Relaxed structures: LaFeAl4

In LaFeAl4, every Fe atom was replaced by Mn, Mo or Os. Each began in the structure of LaFeAl4, and the atoms and the lattice relaxed within its symmetry.

LaFeAl4 (Pmma), relaxed in PBEsol (VASP):
{"group": "Pmma", "cell": {"a": 7.64, "b": 4.057, "c": 6.918}, "sites": [["Al", "2a", 0, 0, 0], ["Al", "2f", 0.25, 0.5, 0.0396], ["Al", "4j", 0.0715, 0.5, 0.7065], ["Fe", "2e", 0.25, 0, 0.8112], ["La", "2e", 0.25, 0, 0.3838]]}

LaMnAl4 (Pmma), spin-polarized, relaxed in PBEsol (VASP):
{"group": "Pmma", "cell": {"a": 7.719, "b": 4.077, "c": 6.977}, "sites": [["Al", "2a", 0, 0, 0], ["Al", "2f", 0.25, 0.5, 0.0382], ["Al", "4j", 0.068, 0.5, 0.7009], ["La", "2e", 0.25, 0, 0.3794], ["Mn", "2e", 0.25, 0, 0.8046]]}

LaMoAl4 (Pmma), unstable to distortion according to a learned potential, relaxed in PBEsol (VASP):
{"group": "Pmma", "cell": {"a": 8.345, "b": 3.835, "c": 7.282}, "sites": [["Al", "2a", 0, 0, 0], ["Al", "2f", 0.25, 0.5, 0.0489], ["Al", "4j", 0.0464, 0.5, 0.6993], ["La", "2e", 0.25, 0, 0.3847], ["Mo", "2e", 0.25, 0, 0.8005]]}

LaOsAl4 (Pmma), relaxed in PBEsol (VASP):
{"group": "Pmma", "cell": {"a": 7.769, "b": 4.176, "c": 7.041}, "sites": [["Al", "2a", 0, 0, 0], ["Al", "2f", 0.25, 0.5, 0.0359], ["Al", "4j", 0.069, 0.5, 0.6966], ["La", "2e", 0.25, 0, 0.374], ["Os", "2e", 0.25, 0, 0.8015]]}

LaMoAl4 (Pmma), held on the lattice of LaFeAl4, spin-polarized, relaxed in r2SCAN (VASP):
{"group": "Pmma", "cell": {"a": 7.68, "b": 4.063, "c": 7.01}, "sites": [["Al", "2a", 0, 0, 0], ["Al", "2f", 0.25, 0.5, 0.0354], ["Al", "4j", 0.0489, 0.5, 0.7015], ["La", "2e", 0.25, 0, 0.3743], ["Mo", "2e", 0.25, 0, 0.7839]]}

LaMoAl4 (Pmma), held on the lattice of LaFeAl4, spin-polarized, relaxed in PBEsol (VASP):
{"group": "Pmma", "cell": {"a": 7.64, "b": 4.057, "c": 6.918}, "sites": [["Al", "2a", 0, 0, 0], ["Al", "2f", 0.25, 0.5, 0.0354], ["Al", "4j", 0.0481, 0.5, 0.6985], ["La", "2e", 0.25, 0, 0.3755], ["Mo", "2e", 0.25, 0, 0.7795]]}
